Relaxed crystal structures

Ca2LaAgF8 (I4/mmm), relaxed in r2SCAN:
{"group": "I4/mmm", "cell": {"a": 5.564, "c": 11.307}, "sites": [["Ag", "2a", 0, 0, 0], ["Ca", "4d", 0, 0.5, 0.25], ["La", "2b", 0, 0, 0.5], ["F", "16m", 0.2421, 0.2421, 0.3681]]}

LaAgMg2F8 (I4/mmm), relaxed in r2SCAN:
{"group": "I4/mmm", "cell": {"a": 5.196, "c": 11.205}, "sites": [["Ag", "2a", 0, 0, 0], ["Mg", "4d", 0, 0.5, 0.25], ["La", "2b", 0, 0, 0.5], ["F", "16m", 0.2462, 0.2462, 0.3581]]}

Sr2LaAgF8 (I4/mmm), relaxed in r2SCAN:
{"group": "I4/mmm", "cell": {"a": 5.791, "c": 11.507}, "sites": [["Ag", "2a", 0, 0, 0], ["Sr", "4d", 0, 0.5, 0.25], ["La", "2b", 0, 0, 0.5], ["F", "16m", 0.2389, 0.2389, 0.3747]]}

Ca2LaAuF8 (I4/mmm), relaxed in r2SCAN:
{"group": "I4/mmm", "cell": {"a": 5.582, "c": 11.399}, "sites": [["Au", "2a", 0, 0, 0], ["Ca", "4d", 0, 0.5, 0.25], ["La", "2b", 0, 0, 0.5], ["F", "16m", 0.2395, 0.2395, 0.3666]]}

Ca2LaCuF8 (I4/mmm), relaxed in r2SCAN:
{"group": "I4/mmm", "cell": {"a": 5.479, "c": 11.157}, "sites": [["Cu", "2a", 0, 0, 0], ["Ca", "4d", 0, 0.5, 0.25], ["La", "2b", 0, 0, 0.5], ["F", "16m", 0.2494, 0.2494, 0.3709]]}

NaCa2LaF8 (I4/mmm), relaxed in r2SCAN:
{"group": "I4/mmm", "cell": {"a": 5.513, "c": 11.135}, "sites": [["Na", "2a", 0, 0, 0], ["Ca", "4d", 0, 0.5, 0.25], ["La", "2b", 0, 0, 0.5], ["F", "16m", 0.2481, 0.2481, 0.371]]}

Ba2LaAgF8 (I4/mmm), relaxed in r2SCAN:
{"group": "I4/mmm", "cell": {"a": 6.012, "c": 11.914}, "sites": [["Ag", "2a", 0, 0, 0], ["Ba", "4d", 0, 0.5, 0.25], ["La", "2b", 0, 0, 0.5], ["F", "16m", 0.235, 0.235, 0.3821]]}

KBa2LaF8 (I4/mmm), relaxed in r2SCAN:
{"group": "I4/mmm", "cell": {"a": 6.111, "c": 11.918}, "sites": [["K", "2a", 0, 0, 0], ["Ba", "4d", 0, 0.5, 0.25], ["La", "2b", 0, 0, 0.5], ["F", "16m", 0.2297, 0.2297, 0.3798]]}
